Relaxed structures from a DFT study of these cases:
- C on O's site with added H near the interface of amorphous SiO2 on amorphous InGaZnO4 (model 2)
- C on O's site near the interface of amorphous SiO2 on amorphous InGaZnO4 (model 2)

They can include metastable forms and reference structures, such as a clean host or a free molecule. Learned potentials proposed many of the starting structures, and made any amorphous part.

A periodic cell (CGa20In20O149Si35Zn20, charge +1, net moment 1 μB), relaxed in r2SCAN:
245
Lattice="11 0 0 0 11 0 0 0 26.7144" pbc="T T T"
O 4.747 3.193 0.005
In 8.391 5.809 0.096
In 10.991 9.033 0.068
Zn 9.017 1.174 0.247
O 6.985 1.477 0.175
O 3.526 9.05 0.166
Zn 10.725 3.533 0.617
O 7.232 3.982 0.566
O 6.677 6.915 0.739
O 6.802 9.5 0.9
Zn 5.897 0.187 0.983
O 9.74 10.552 0.981
Ga 2.542 10.516 1.113
Zn 2.665 7.566 1.258
O 9.724 7.816 1.297
Zn 2.349 2.542 1.744
O 3.95 6.229 1.695
O 4.228 0.056 1.789
O 9.551 2.425 1.806
O 1.44 9.175 1.825
O 1.026 4.081 2.014
O 9.082 5.341 2.098
O 1.619 0.84 2.167
In 8.486 9.241 2.26
Zn 10.567 0.725 2.443
Zn 10.706 6.571 2.352
In 7.898 3.452 2.591
In 5.712 6.657 2.592
O 3.494 3.305 3.024
O 1.48 6.835 2.955
In 2.822 5.239 3.181
O 6.61 2.007 3.353
O 7.463 7.645 3.441
Ga 4.572 10.253 3.447
O 8.945 10.83 3.525
O 6.755 5.075 3.642
Ga 1.635 8.592 3.642
O 3.546 8.743 3.698
O 6.375 10.192 3.741
In 0.052 3.6 3.778
Ga 8.494 6.004 3.832
Zn 4.83 2.382 4.013
Zn 1.929 0.835 4.256
O 0.164 1.638 4.257
Ga 7.373 0.672 4.41
O 9.154 4.096 4.408
O 4.433 6.243 4.425
O 10.058 6.768 4.439
O 3.875 0.612 4.48
O 0.926 10.016 4.621
Zn 10.089 0.089 5.14
O 1.536 4.647 5.069
Zn 6.893 8.685 5.092
Ga 5.741 5.143 5.32
Ga 3.727 7.707 5.451
O 1.81 7.779 5.547
O 8.642 1.36 5.631
O 4.598 3.628 5.605
O 5.039 9.008 5.953
O 8.337 9.571 6.047
Ga 2.776 3.604 6.077
In 0.265 6.335 6.096
O 6.661 6.753 6.115
O 6.187 0.962 6.213
O 2.366 1.792 6.23
In 9.039 3.267 6.397
O 7.052 4.248 6.404
In 4.321 0.057 6.487
Ga 1.106 9.488 6.455
O 10.984 10.97 6.932
O 3.996 6.676 7.05
Zn 6.138 2.697 7.221
O 9.561 5.343 7.151
Zn 7.873 0.418 7.255
Ga 7.738 5.818 7.309
O 2.706 9.88 7.257
Ga 0.892 1.501 7.356
O 10.9 3.044 7.384
O 10.897 8.324 7.441
Zn 5.579 7.765 7.478
Ga 9.086 8.851 7.516
O 2.81 4.079 7.846
O 8.032 2.305 8.097
O 1.108 6.119 8.174
Ga 2.985 5.889 8.329
O 8.214 7.454 8.364
O 4.449 0.604 8.566
Zn 0.023 4.527 8.638
O 8.43 10.164 8.715
Zn 3.374 2.477 8.811
O 1.693 1.429 9.018
O 5.427 3.038 8.988
O 7.157 5.299 9.055
O 5.436 8.743 9.051
Ga 0.703 7.823 9.21
In 3.551 9.724 9.161
O 2.611 7.782 9.605
Ga 8.609 2.725 9.763
Ga 8.735 6.175 9.781
Ga 5.629 4.638 9.864
O 4.054 5.644 9.86
Zn 9.954 10.619 9.884
O 9.988 1.55 10.042
O 0.575 9.569 10.041
O 9.494 4.405 10.124
In 7.159 8.963 10.145
O 10.371 7.051 10.214
In 5.257 1.295 10.43
Ga 0.713 2.067 10.403
O 1.098 3.883 10.726
O 3.673 2.623 10.806
O 7.401 2.117 11.075
Ga 3.649 7.116 11.128
O 7.914 7.143 11.143
O 3.563 10.652 11.057
O 6.183 10.565 11.286
O 8.853 9.77 11.393
Ga 2.816 4.02 11.541
O 5.857 4.709 11.709
Zn 10.679 4.735 11.848
O 5.297 7.777 11.815
In 1.623 10.184 11.758
O 0.814 1.125 11.949
In 9.726 7.984 12.148
O 2.913 5.778 12.248
In 7.78 0.392 12.332
O 2.774 8.404 12.377
Zn 6.791 3.31 12.608
In 4.597 9.624 12.62
In 6.686 6.375 12.676
O 10.802 6.339 12.862
Zn 1.473 7.163 13.237
O 2.71 3.451 13.316
O 0.329 9.068 13.338
O 6.169 1.698 13.388
O 10.414 3.397 13.437
O 8.007 4.579 13.495
In 1.185 2.019 13.743
O 8.171 7.591 13.718
O 2.143 10.903 13.827
O 8.523 10.943 14.112
In 3.468 5.111 14.238
O 5.408 10.419 14.3
Si 9.203 3.928 14.385
O 5.348 6.169 14.412
Si 1.048 9.96 14.53
Si 5.541 0.969 14.713
O 2.245 6.578 15.1
O 4.099 1.594 15.157
O 10.943 10.955 15.177
O 8.627 2.718 15.317
Si 8.287 7.816 15.283
Si 9.374 10.587 15.389
O 1.605 2.582 15.628
C 9.733 5.12 15.746
O 4.209 8.191 15.721
O 1.658 9.039 15.701
Si 5.408 7.114 15.757
O 9.249 8.994 15.753
O 6.496 1.3 16
O 9.02 6.454 16.031
O 6.827 7.849 15.952
Si 3.115 2.449 16.088
O 3.869 3.993 16.148
Si 2.651 7.836 16.068
Si 7.98 1.739 16.45
O 8.891 0.429 16.669
O 5.171 6.117 17
Si 4.65 4.667 17.45
Si 9.472 5.578 17.459
O 3.078 1.975 17.617
O 2.555 7.586 17.653
O 8.052 2.447 17.905
O 5.899 3.781 17.902
O 8.198 5.044 18.234
O 0.691 0.843 18.431
O 10.491 6.353 18.376
Si 7.343 3.692 18.615
O 3.627 4.802 18.662
Si 1.979 1.815 18.784
Si 2.653 7.957 19.227
O 1.383 3.238 19.29
O 9.871 9.794 19.347
O 3.054 9.492 19.504
Si 10.842 0.095 19.612
O 2.892 1.129 19.934
Si 10.932 6.642 19.946
O 1.231 7.569 19.883
O 3.742 7.044 19.977
Si 3.851 5.451 20.143
O 7.301 3.602 20.213
O 9.912 1.182 20.4
Si 2.583 10.663 20.535
O 0.181 5.187 20.612
O 0.985 10.549 20.634
Si 1.315 4.013 20.717
O 5.33 5.202 20.665
O 9.792 7.512 20.679
Si 9.324 9.064 20.735
O 7.728 9.106 21.05
O 2.714 4.766 21.056
Si 6.473 4.35 21.407
O 1.05 2.877 21.829
Si 9.387 0.672 21.861
O 9.855 10.077 21.931
O 7.767 0.595 21.972
O 3.213 10.589 21.986
O 7.377 5.361 22.247
O 5.748 3.227 22.295
Si 7.239 10.065 22.3
O 5.649 9.914 22.369
O 10.035 1.624 22.983
Si 4.386 10.627 23.072
Si 0.489 2.307 23.229
O 9.65 5.021 23.412
O 8.722 7.405 23.36
O 4.867 1.092 23.532
Si 8.251 5.851 23.525
Si 5.259 2.637 23.695
O 7.851 9.764 23.776
O 1.381 1.229 24.061
O 3.904 3.374 24.242
O 0.517 3.526 24.268
O 0.951 6.044 24.303
Si 8.853 8.643 24.402
O 3.815 9.874 24.365
Si 10.792 4.931 24.525
O 6.437 2.873 24.789
O 10.312 9.1 24.837
O 7.552 5.598 24.927
O 3.246 7.313 24.854
Si 2.054 6.38 25.437
O 5.589 8.37 25.444
Si 3.995 8.652 25.392
Si 1.196 1.267 25.688
Si 3.437 3.531 25.779
O 8.155 8.149 25.811
O 2.711 4.956 25.983
O 10.231 4.94 26.066
O 10.777 1.847 26.206
O 2.372 2.351 26.303
O 1.518 10.801 26.28
Si 6.358 2.939 26.412
O 1.297 7.166 26.626
Si 6.727 8.264 26.555

A periodic cell (CGa20In20O149Si35Zn20, charge +2), relaxed in r2SCAN:
245
Lattice="11 0 0 0 11 0 0 0 26.7144" pbc="T T T"
O 4.746 3.194 0.009
In 8.408 5.831 0.118
In 10.987 9.022 0.06
Zn 9.016 1.166 0.249
O 6.988 1.488 0.179
O 3.518 9.037 0.162
Zn 10.725 3.526 0.61
O 7.23 3.995 0.577
O 6.679 6.924 0.743
O 6.784 9.505 0.902
Zn 5.889 0.198 0.97
O 9.732 10.537 0.983
Ga 2.537 10.501 1.109
Zn 2.66 7.552 1.253
O 9.708 7.788 1.275
Zn 2.348 2.525 1.739
O 3.941 6.214 1.7
O 4.222 0.047 1.782
O 9.56 2.419 1.819
O 1.432 9.161 1.824
O 1.03 4.068 2.008
O 9.089 5.329 2.113
O 1.611 0.824 2.168
In 8.472 9.22 2.248
Zn 10.563 0.702 2.441
Zn 10.7 6.566 2.354
In 7.893 3.442 2.586
In 5.707 6.642 2.588
O 3.472 3.281 3.047
O 1.469 6.822 2.964
In 2.808 5.22 3.175
O 6.607 1.99 3.344
O 7.457 7.63 3.441
Ga 4.566 10.235 3.433
O 8.942 10.804 3.523
O 6.75 5.061 3.643
Ga 1.633 8.579 3.639
O 3.542 8.726 3.703
O 6.365 10.17 3.749
In 0.034 3.569 3.752
Ga 8.488 5.992 3.837
Zn 4.829 2.361 4.004
Zn 1.922 0.815 4.247
O 0.157 1.614 4.266
Ga 7.367 0.651 4.396
O 9.149 4.081 4.412
O 4.423 6.22 4.435
O 10.044 6.769 4.449
O 3.866 0.593 4.469
O 0.919 9.993 4.628
Zn 10.083 0.061 5.136
O 1.52 4.62 5.067
Zn 6.886 8.668 5.09
Ga 5.736 5.123 5.315
Ga 3.722 7.681 5.457
O 8.633 1.331 5.624
O 4.599 3.599 5.612
O 1.807 7.758 5.559
O 5.028 8.983 5.965
Ga 2.768 3.569 6.055
In 0.267 6.305 6.078
O 6.661 6.74 6.117
O 8.326 9.554 6.056
O 6.174 0.944 6.204
O 2.36 1.757 6.238
In 9.027 3.239 6.384
O 7.05 4.236 6.404
In 4.308 0.037 6.47
Ga 1.103 9.461 6.458
O 10.966 10.937 6.937
O 3.99 6.652 7.075
Zn 7.849 0.394 7.241
Zn 6.112 2.684 7.195
O 9.561 5.317 7.152
Ga 7.739 5.803 7.302
O 2.695 9.87 7.266
Ga 0.877 1.469 7.353
O 10.875 3.004 7.392
Zn 5.58 7.74 7.476
O 10.9 8.306 7.467
Ga 9.094 8.842 7.516
O 2.786 4.036 7.83
O 8.014 2.282 8.089
O 1.101 6.098 8.18
Ga 2.965 5.832 8.319
O 8.247 7.433 8.37
O 4.447 0.587 8.553
Zn 10.988 4.514 8.599
O 8.418 10.152 8.718
Zn 3.346 2.433 8.788
O 1.659 1.393 9.029
O 5.407 3.036 8.965
O 7.119 5.317 9.054
O 5.439 8.706 9.057
In 3.571 9.702 9.148
Ga 0.691 7.788 9.218
O 2.593 7.796 9.633
Ga 8.594 2.715 9.747
Ga 5.595 4.633 9.838
Ga 8.72 6.159 9.778
O 3.959 5.569 9.909
Zn 9.929 10.632 9.883
O 9.97 1.552 10.081
O 9.474 4.394 10.114
In 7.154 8.972 10.138
O 0.483 9.503 10.109
O 10.405 6.955 10.264
In 5.254 1.298 10.398
Ga 0.704 2.08 10.408
O 1.105 3.89 10.741
O 3.649 2.593 10.783
O 3.55 10.633 11.043
O 7.372 2.123 11.059
Ga 3.599 7.13 11.147
O 7.919 7.15 11.135
O 6.164 10.571 11.285
O 8.824 9.775 11.409
Ga 2.862 4.058 11.483
O 5.811 4.72 11.693
In 1.613 10.181 11.735
Zn 10.714 4.82 11.79
O 5.258 7.786 11.815
O 0.811 1.125 11.955
In 9.75 8.008 12.108
In 7.76 0.402 12.322
O 2.858 5.801 12.274
O 2.756 8.416 12.413
Zn 6.753 3.323 12.564
In 6.648 6.396 12.628
In 4.576 9.649 12.632
O 10.758 6.353 12.945
O 2.812 3.439 13.267
Zn 1.462 7.169 13.272
O 6.188 1.727 13.4
O 7.999 4.601 13.445
O 0.325 9.087 13.356
O 10.46 3.462 13.471
In 1.282 2.03 13.703
O 8.125 7.656 13.675
O 2.203 10.893 13.804
O 8.652 0.162 14.082
In 3.479 5.104 14.23
Si 9.205 3.981 14.319
O 5.493 10.426 14.289
O 5.372 6.159 14.412
Si 1.102 9.965 14.52
Si 5.582 0.98 14.72
O 2.258 6.558 15.137
O 4.134 1.564 15.192
Si 8.237 7.947 15.211
O 0.032 10.973 15.203
O 8.641 2.935 15.442
Si 9.448 10.694 15.356
O 1.652 2.624 15.586
C 9.579 5.28 15.721
O 4.237 8.178 15.726
O 1.696 9.031 15.689
O 9.21 9.091 15.7
Si 5.42 7.088 15.763
O 6.56 1.337 15.989
O 9.1 6.506 15.979
O 6.854 7.81 15.986
Si 3.146 2.451 16.091
Si 2.678 7.83 16.084
O 3.913 3.985 16.15
Si 8.018 1.807 16.475
O 8.984 0.535 16.642
O 5.203 6.102 17.012
Si 4.659 4.66 17.466
Si 9.533 5.541 17.538
O 3.067 1.99 17.618
O 2.578 7.606 17.671
O 5.906 3.779 17.943
O 8.062 2.445 17.962
O 8.211 5.035 18.203
O 0.688 0.854 18.425
O 10.573 6.338 18.376
Si 7.34 3.683 18.662
O 3.623 4.812 18.661
Si 1.971 1.827 18.788
Si 2.687 7.976 19.249
O 1.372 3.253 19.29
O 9.872 9.797 19.331
O 3.089 9.507 19.527
Si 10.845 0.098 19.607
O 2.887 1.148 19.936
O 1.26 7.589 19.905
Si 10.974 6.658 19.987
O 3.764 7.045 19.989
Si 3.857 5.45 20.149
O 7.347 3.645 20.252
O 9.917 1.185 20.392
Si 2.59 10.682 20.546
O 0.192 5.195 20.629
O 9.791 7.515 20.649
O 0.992 10.544 20.618
Si 1.322 4.008 20.731
O 5.338 5.185 20.654
Si 9.319 9.072 20.722
O 7.725 9.105 21.034
O 2.719 4.766 21.06
Si 6.474 4.366 21.442
O 1.052 2.87 21.832
O 7.763 0.595 21.944
Si 9.383 0.673 21.852
O 9.858 10.078 21.915
O 3.208 10.632 22.001
O 5.753 3.223 22.301
O 7.349 5.394 22.28
O 5.639 9.917 22.348
Si 7.229 10.068 22.283
O 10.029 1.621 22.976
Si 4.391 10.632 23.079
Si 0.482 2.3 23.234
O 9.635 5.026 23.416
O 8.729 7.42 23.363
Si 8.247 5.873 23.549
O 4.898 1.084 23.555
Si 5.267 2.636 23.708
O 7.846 9.778 23.757
O 1.375 1.224 24.063
O 3.903 3.363 24.244
O 0.502 3.522 24.267
O 0.942 6.038 24.297
Si 8.848 8.665 24.401
O 3.812 9.868 24.361
Si 10.781 4.928 24.527
O 6.444 2.896 24.797
O 3.236 7.307 24.845
O 10.307 9.125 24.832
O 7.559 5.627 24.955
Si 2.047 6.372 25.43
O 5.58 8.361 25.439
Si 3.987 8.643 25.387
Si 1.193 1.258 25.691
Si 3.434 3.525 25.781
O 8.146 8.184 25.808
O 2.705 4.949 25.978
O 10.229 4.937 26.07
O 10.773 1.838 26.209
O 2.37 2.342 26.306
O 1.512 10.792 26.28
Si 6.36 2.952 26.419
O 1.29 7.159 26.621
Si 6.716 8.271 26.552

A periodic cell (CGa20In20O149Si35Zn20, charge +2), relaxed in r2SCAN:
245
Lattice="11 0 0 0 11 0 0 0 26.7144" pbc="T T T"
In 0.002 8.99 0.041
In 8.448 5.829 0.149
O 3.511 8.985 0.146
Zn 9.046 1.122 0.241
O 7.017 1.466 0.17
Zn 10.756 3.486 0.597
O 7.249 3.968 0.578
O 6.702 6.911 0.77
O 6.769 9.474 0.92
Zn 5.908 0.186 0.955
O 9.749 10.489 0.987
Ga 2.561 10.449 1.096
Zn 2.675 7.489 1.23
O 9.724 7.727 1.249
Zn 2.391 2.478 1.726
O 3.966 6.176 1.733
O 9.603 2.373 1.832
O 1.462 9.108 1.827
O 4.253 10.977 1.782
O 1.071 4.017 1.999
O 9.124 5.284 2.122
O 1.65 0.776 2.158
In 8.479 9.16 2.231
Zn 10.596 0.634 2.434
Zn 10.728 6.541 2.362
In 7.915 3.394 2.568
In 5.734 6.608 2.616
O 1.498 6.772 2.986
O 3.49 3.216 3.08
In 2.835 5.165 3.189
O 6.643 1.922 3.326
Ga 4.61 10.168 3.429
O 7.493 7.577 3.466
O 8.975 10.711 3.531
Ga 1.693 8.529 3.637
In 0.049 3.478 3.715
O 6.779 5.013 3.66
O 3.594 8.657 3.738
Ga 8.525 5.933 3.842
O 6.4 10.095 3.792
Zn 4.872 2.295 4.007
Zn 1.966 0.741 4.231
O 0.194 1.533 4.264
Ga 7.41 0.588 4.379
O 9.174 4.01 4.388
O 10.077 6.728 4.444
O 3.912 0.527 4.465
O 4.457 6.157 4.49
O 0.996 9.915 4.657
O 1.553 4.548 5.061
Zn 6.947 8.608 5.141
Zn 10.125 10.969 5.128
Ga 5.795 5.072 5.344
Ga 3.77 7.615 5.511
O 8.667 1.244 5.612
O 4.659 3.534 5.631
O 1.852 7.681 5.615
Ga 2.812 3.485 6.022
In 0.321 6.228 6.047
O 5.071 8.911 6.018
O 6.202 0.905 6.204
O 2.41 1.677 6.229
O 6.717 6.707 6.165
O 8.371 9.494 6.151
In 9.049 3.145 6.349
O 7.115 4.205 6.435
Ga 1.175 9.376 6.503
In 4.358 10.979 6.471
O 10.991 10.83 6.923
O 9.656 5.204 7.04
Zn 7.863 0.309 7.237
Zn 6.138 2.649 7.196
O 4.016 6.601 7.17
Ga 0.913 1.355 7.32
O 10.904 2.874 7.341
Ga 7.86 5.777 7.299
O 2.758 9.838 7.305
Zn 5.627 7.672 7.537
O 0.011 8.289 7.625
Ga 9.209 8.843 7.609
O 2.794 3.942 7.805
O 8.02 2.188 8.08
Ga 2.975 5.707 8.344
O 1.126 6.038 8.283
O 8.539 7.299 8.356
Zn 0.032 4.408 8.474
O 4.543 0.594 8.572
Zn 3.366 2.33 8.749
O 8.416 10.088 8.809
O 1.715 1.207 8.986
O 5.471 3.115 8.968
O 7.085 5.454 9.047
O 5.473 8.687 9.092
In 3.633 9.728 9.192
Ga 0.682 7.675 9.367
Ga 8.638 2.649 9.716
Ga 8.71 6.154 9.848
O 2.55 7.881 9.782
O 9.458 4.365 9.947
Ga 5.639 4.699 9.868
O 10.058 1.54 10.005
O 3.893 5.488 10.008
Zn 9.815 10.653 10.082
Ga 0.809 2.003 10.339
In 7.08 9.094 10.27
In 5.382 1.447 10.373
O 0.158 9.259 10.437
O 1.254 3.82 10.5
O 10.53 6.698 10.594
O 3.65 2.53 10.726
O 7.442 2.165 11.085
O 7.955 7.272 11.132
O 3.446 10.56 11.088
Ga 2.972 4.114 11.345
Ga 3.516 7.212 11.287
O 6.055 10.694 11.342
Zn 10.89 4.866 11.369
O 8.671 9.903 11.592
O 5.915 4.823 11.706
In 1.551 10.097 11.77
O 0.844 1.097 11.922
O 5.209 7.891 11.887
In 9.688 8.131 12.214
O 2.67 5.838 12.278
Zn 7.093 3.522 12.534
In 7.571 0.464 12.552
O 2.711 8.413 12.599
In 6.677 6.539 12.683
In 4.477 9.765 12.762
O 3.01 3.452 13.136
O 10.755 3.791 13.098
O 8.282 4.925 13.236
O 6.21 2.09 13.441
O 10.545 6.354 13.41
Zn 1.382 7.166 13.444
O 0.274 9.078 13.428
In 1.408 2.124 13.552
O 8.093 7.821 13.737
Si 9.822 4.921 13.801
O 2.227 10.855 13.826
O 8.83 0.722 14.077
In 3.494 5.12 14.195
O 5.699 10.725 14.186
O 5.361 6.192 14.411
Si 1.083 9.988 14.572
Si 5.655 1.27 14.723
O 0.064 0.045 15.228
O 4.17 1.66 15.234
O 2.229 6.518 15.169
Si 8.209 8.084 15.326
Si 9.452 10.981 15.334
O 1.671 2.741 15.436
O 4.148 8.232 15.611
O 8.952 9.47 15.6
O 8.85 3.282 15.653
C 9.433 4.412 15.682
Si 5.371 7.177 15.739
O 1.612 9.002 15.726
O 6.709 8.024 15.922
O 6.668 1.671 15.973
Si 3.11 2.534 16.081
O 9.036 6.919 16.107
Si 2.637 7.823 16.086
O 3.847 4.062 16.183
O 9.101 0.842 16.669
Si 8.065 2.038 16.652
O 5.115 6.199 16.996
Si 9.266 5.725 17.162
Si 4.574 4.77 17.499
O 2.939 1.978 17.558
O 2.64 7.588 17.662
O 5.786 3.856 18.007
O 7.945 5.281 17.967
O 8.035 2.666 18.109
O 10.423 6.088 18.201
O 0.627 0.793 18.416
Si 7.26 3.973 18.659
O 3.531 4.906 18.691
Si 1.895 1.784 18.769
Si 2.537 7.945 19.242
O 1.301 3.203 19.262
O 9.821 9.756 19.289
O 2.945 9.474 19.525
Si 10.781 0.053 19.604
O 1.044 7.535 19.681
Si 10.792 6.532 19.754
O 2.844 1.107 19.89
O 3.535 7.054 20.128
O 7.333 3.975 20.245
Si 3.707 5.463 20.223
O 9.836 1.128 20.38
O 0.081 5.149 20.548
O 9.629 7.411 20.461
Si 2.519 10.666 20.548
Si 9.234 8.979 20.64
Si 1.191 3.964 20.694
O 0.92 10.564 20.659
O 5.176 5.245 20.778
O 7.644 9.038 20.988
O 2.59 4.692 21.081
Si 6.404 4.491 21.483
Si 9.329 0.578 21.832
O 0.916 2.813 21.789
O 7.707 0.527 21.916
O 9.778 9.969 21.859
O 3.17 10.628 21.994
Si 7.177 10.001 22.245
O 5.812 3.229 22.285
O 5.587 9.857 22.322
O 7.222 5.516 22.38
O 9.99 1.483 22.986
Si 4.369 10.615 23.055
Si 0.418 2.227 23.208
O 9.565 4.985 23.431
O 8.788 7.412 23.397
O 4.915 1.067 23.5
Si 8.221 5.898 23.594
Si 5.301 2.615 23.673
O 7.793 9.732 23.728
O 1.365 1.192 24.042
O 3.937 3.339 24.221
O 0.429 3.457 24.235
O 0.918 5.975 24.285
Si 8.841 8.684 24.401
O 3.821 9.86 24.362
Si 10.743 4.875 24.509
O 6.467 2.866 24.783
O 3.21 7.288 24.808
O 10.287 9.188 24.835
O 7.558 5.667 25.015
Si 2.037 6.331 25.398
O 5.569 8.306 25.445
Si 3.981 8.611 25.363
Si 1.211 1.222 25.67
Si 3.458 3.495 25.753
O 8.145 8.217 25.818
O 2.723 4.92 25.949
O 10.231 4.888 26.069
O 10.797 1.795 26.216
O 2.392 2.31 26.279
O 1.534 10.758 26.27
Si 6.384 2.931 26.405
O 1.294 7.114 26.605
Si 6.712 8.245 26.556
O 4.765 3.166 26.708

A periodic cell (CGa20In20O149Si35Zn20, charge +2), relaxed in r2SCAN:
245
Lattice="11 0 0 0 11 0 0 0 26.7144" pbc="T T T"
In 8.402 5.839 0.118
In 10.989 9.011 0.052
Zn 9.027 1.151 0.233
O 6.998 1.484 0.156
O 3.505 9.012 0.155
Zn 10.728 3.523 0.594
O 7.234 3.984 0.564
O 6.66 6.919 0.757
Zn 5.893 0.204 0.948
O 6.76 9.494 0.914
O 9.731 10.521 0.977
Ga 2.545 10.48 1.095
Zn 2.662 7.518 1.237
O 9.712 7.766 1.265
Zn 2.368 2.512 1.713
O 3.941 6.19 1.725
O 4.237 0.013 1.775
O 9.578 2.403 1.824
O 1.445 9.141 1.824
O 1.044 4.05 1.994
O 9.088 5.314 2.104
O 1.631 0.81 2.151
In 8.466 9.189 2.231
Zn 10.576 0.668 2.423
Zn 10.704 6.555 2.352
In 7.893 3.42 2.561
In 5.706 6.626 2.61
O 1.474 6.799 2.974
O 3.463 3.243 3.072
In 2.807 5.19 3.185
O 6.619 1.95 3.321
Ga 4.589 10.192 3.419
O 7.461 7.601 3.454
O 8.954 10.742 3.524
Ga 1.668 8.553 3.63
In 0.031 3.513 3.716
O 6.754 5.033 3.651
O 3.573 8.68 3.721
Ga 8.497 5.963 3.829
O 6.379 10.123 3.776
Zn 4.844 2.32 3.999
Zn 1.947 0.775 4.219
O 0.173 1.565 4.254
Ga 7.385 0.614 4.374
O 9.152 4.044 4.381
O 10.047 6.754 4.437
O 3.891 0.548 4.457
O 4.435 6.18 4.479
O 0.972 9.947 4.643
Zn 10.109 0.006 5.115
O 1.521 4.583 5.056
Zn 6.911 8.632 5.118
Ga 5.766 5.084 5.331
Ga 3.741 7.637 5.496
O 8.646 1.272 5.602
O 4.625 3.557 5.619
O 1.829 7.706 5.592
Ga 2.782 3.522 6.017
O 5.046 8.93 6.004
In 0.277 6.274 6.053
O 8.326 9.51 6.135
O 6.182 0.919 6.198
O 2.387 1.709 6.207
O 6.7 6.717 6.153
In 9.026 3.18 6.335
O 7.077 4.214 6.426
In 4.329 -0.001 6.462
Ga 1.145 9.402 6.482
O 10.97 10.857 6.916
O 9.612 5.25 7.07
Zn 7.853 0.334 7.227
Zn 6.123 2.651 7.205
O 3.99 6.616 7.15
Ga 0.891 1.389 7.298
O 10.881 2.913 7.319
Ga 7.81 5.779 7.306
O 2.732 9.838 7.29
Zn 5.607 7.679 7.505
O 10.958 8.268 7.545
Ga 9.17 8.84 7.575
O 2.757 3.983 7.798
O 8.019 2.226 8.053
Ga 2.947 5.751 8.344
O 1.096 6.072 8.279
O 8.44 7.35 8.41
Zn 0.038 4.421 8.48
O 4.521 0.559 8.564
Zn 3.365 2.363 8.729
O 8.433 10.112 8.783
O 1.699 1.278 8.953
O 5.404 3.064 8.963
O 7.071 5.396 9.052
O 5.481 8.634 9.092
In 3.647 9.683 9.161
Ga 0.69 7.722 9.323
Ga 8.633 2.667 9.691
O 2.59 7.835 9.73
Ga 5.591 4.655 9.841
Ga 8.693 6.131 9.841
O 10.031 1.543 10.016
O 9.469 4.387 9.967
O 3.857 5.471 10.006
Zn 9.894 10.63 10.005
In 7.151 9.008 10.194
O 0.363 9.392 10.213
Ga 0.783 2.027 10.323
In 5.262 1.339 10.434
O 1.209 3.856 10.496
O 10.517 6.803 10.584
O 3.587 2.519 10.723
O 7.398 2.127 10.991
O 3.564 10.573 11.071
O 7.915 7.17 11.175
Ga 2.928 4.099 11.345
Ga 3.522 7.172 11.26
O 6.136 10.581 11.296
Zn 10.904 4.941 11.402
O 8.777 9.792 11.538
O 5.798 4.778 11.688
In 1.637 10.089 11.706
O 0.888 1.042 11.848
O 5.211 7.811 11.891
O 2.604 5.839 12.272
In 9.614 7.984 12.284
In 7.669 0.441 12.361
Zn 6.906 3.403 12.455
O 2.733 8.412 12.538
In 6.623 6.436 12.701
In 4.561 9.695 12.742
O 10.618 3.44 12.984
O 2.899 3.444 13.133
O 5.957 1.925 13.163
O 8.126 4.706 13.225
O 10.466 5.978 13.281
Zn 1.367 7.104 13.392
O 0.248 8.843 13.423
In 1.329 2.04 13.532
Si 9.686 4.546 13.691
O 8.096 7.655 13.813
O 2.13 10.759 13.782
O 8.809 0.886 13.916
In 3.406 5.088 14.208
O 5.685 10.662 14.235
O 5.266 6.174 14.401
Si 0.995 9.879 14.516
Si 5.625 1.254 14.603
O 10.944 10.96 15.064
Si 9.346 0.086 15.19
O 4.174 1.625 15.238
O 2.134 6.504 15.165
O 1.637 2.627 15.419
Si 8.11 8.146 15.357
C 9.256 3.933 15.504
O 8.69 9.635 15.451
O 6.739 1.933 15.647
O 4.035 8.225 15.597
Si 5.263 7.177 15.715
O 1.5 8.983 15.749
O 6.594 8.032 15.887
Si 3.084 2.48 16.063
Si 2.533 7.808 16.097
O 3.78 4.037 16.158
Si 8.157 2.353 16.313
O 8.993 7.177 16.322
O 9.647 4.707 16.431
O 9.108 1.069 16.453
O 5.002 6.209 16.972
Si 9.178 6.025 17.414
Si 4.513 4.759 17.466
O 2.915 1.989 17.563
O 2.533 7.597 17.68
O 8.085 2.924 17.813
O 5.768 3.897 17.945
O 7.83 5.519 18.116
O 0.598 0.837 18.443
O 10.371 6.302 18.405
Si 7.242 4.056 18.586
O 3.495 4.88 18.679
Si 1.877 1.82 18.784
O 1.299 3.244 19.291
Si 2.565 7.969 19.265
O 9.812 9.788 19.363
O 2.967 9.503 19.53
Si 10.769 0.097 19.643
O 2.833 1.139 19.896
Si 10.836 6.623 19.948
O 1.123 7.571 19.857
O 3.631 7.067 20.055
O 7.32 3.871 20.17
Si 3.741 5.471 20.189
O 9.827 1.179 20.417
Si 2.521 10.694 20.549
O 0.103 5.186 20.641
Si 1.222 4.003 20.727
O 5.219 5.219 20.706
O 9.705 7.5 20.691
O 0.923 10.589 20.671
Si 9.257 9.054 20.751
O 2.623 4.745 21.086
O 7.661 9.102 21.057
Si 6.43 4.443 21.422
O 0.964 2.845 21.817
Si 9.315 0.663 21.881
O 9.789 10.068 21.944
O 7.695 0.591 21.983
O 3.17 10.655 21.994
O 5.8 3.224 22.262
O 7.273 5.465 22.304
Si 7.173 10.059 22.307
O 5.585 9.894 22.365
O 9.973 1.598 23.012
Si 4.351 10.646 23.073
Si 0.428 2.285 23.23
O 9.581 5.023 23.423
O 8.72 7.431 23.39
O 4.883 1.098 23.525
Si 8.206 5.894 23.56
Si 5.287 2.645 23.664
O 7.789 9.773 23.787
O 1.349 1.221 24.05
O 3.928 3.383 24.21
O 0.46 3.514 24.257
O 0.912 6.03 24.286
Si 8.82 8.681 24.418
O 3.787 9.892 24.373
Si 10.745 4.923 24.514
O 6.456 2.89 24.77
O 3.209 7.316 24.816
O 10.276 9.156 24.843
O 7.525 5.645 24.971
Si 2.032 6.365 25.404
O 5.56 8.352 25.437
Si 3.968 8.644 25.37
Si 1.197 1.251 25.677
Si 3.445 3.526 25.743
O 8.13 8.188 25.831
O 2.708 4.948 25.947
O 10.213 4.933 26.066
O 10.783 1.829 26.215
O 2.382 2.339 26.275
O 1.517 10.785 26.271
Si 6.368 2.949 26.39
O 1.286 7.143 26.611
Si 6.69 8.262 26.558
O 4.752 3.19 26.695
